Relaxed structures: TiRh

Films of TiRh were cut with (001) or (010) faces. Each has the bulk's composition, and bare surfaces. The in-plane lattice was held at the bulk's, and all atoms relaxed.

TiRh (Cmcm), relaxed in r2SCAN:
{"group": "Cmcm", "cell": {"a": 3.024, "b": 18.701, "c": 4.264}, "sites": [["Rh", "4c", 0, 0.3308, 0.25], ["Rh", "4c", 0, 0.4425, 0.75], ["Ti", "4c", 0, 0.0603, 0.75], ["Ti", "4c", 0, 0.1966, 0.25]]}

TiRh (Cmcm), relaxed in PBEsol:
{"group": "Cmcm", "cell": {"a": 2.979, "b": 18.574, "c": 4.269}, "sites": [["Rh", "4c", 0, 0.3304, 0.25], ["Rh", "4c", 0, 0.4413, 0.75], ["Ti", "4c", 0, 0.0597, 0.75], ["Ti", "4c", 0, 0.1963, 0.25]]}

The (001) surface of TiRh (Cmcm), 8.5 Å film, relaxed in r2SCAN:
16
Lattice="9.4701 -0.0164 0 -0.4783 2.988 0 0 0 19.4089" pbc="T T F"
Ti 1.165 0.186 6.441
Rh 8.146 1.304 6.639
Rh 3.063 2.023 6.584
Ti 5.552 2.421 6.636
Ti 3.597 0.576 8.574
Rh 0.914 1.679 8.568
Ti 7.965 2.807 8.594
Rh 6.113 0.979 8.704
Rh 2.879 1.993 10.705
Ti 1.027 0.164 10.815
Rh 8.078 1.293 10.841
Ti 5.395 2.396 10.835
Ti 3.439 0.551 12.773
Rh 5.929 0.949 12.825
Rh 0.845 1.668 12.77
Ti 7.827 2.785 12.968

The (001) surface of TiRh (Cmcm), 8.5 Å film, relaxed in PBEsol:
16
Lattice="9.4056 -0.0029 0 -0.4709 2.9416 0 0 0 19.4089" pbc="T T F"
Ti 1.155 0.185 6.426
Rh 8.089 1.295 6.642
Rh 3.05 1.997 6.571
Ti 5.527 2.393 6.639
Ti 3.58 0.573 8.576
Rh 0.937 1.658 8.554
Ti 7.933 2.778 8.606
Rh 6.077 0.973 8.716
Rh 2.857 1.966 10.693
Ti 1.001 0.16 10.803
Ti 5.355 2.366 10.833
Rh 7.998 1.28 10.855
Ti 3.408 0.545 12.77
Rh 5.885 0.942 12.838
Rh 0.846 1.644 12.767
Ti 7.78 2.754 12.983

The (010) surface of TiRh (Cmcm), 9.3 Å film, relaxed in r2SCAN:
8
Lattice="4.2634 0 0 0 3.026 0 0 0 20.2932" pbc="T T F"
Ti 1.066 1.513 6.654
Rh 3.198 0 6.996
Ti 3.198 1.513 8.992
Rh 1.066 0 9.053
Rh 3.198 0 11.241
Ti 1.066 1.513 11.301
Rh 1.066 0 13.297
Ti 3.198 1.513 13.639

The (010) surface of TiRh (Cmcm), 9.3 Å film, relaxed in PBEsol:
8
Lattice="4.2684 0 0 0 2.979 0 0 0 20.2932" pbc="T T F"
Ti 1.067 1.49 6.694
Rh 3.201 0 6.999
Rh 1.067 0 9.029
Ti 3.201 1.49 9.014
Rh 3.201 0 11.264
Ti 1.067 1.49 11.279
Rh 1.067 0 13.294
Ti 3.201 1.49 13.599
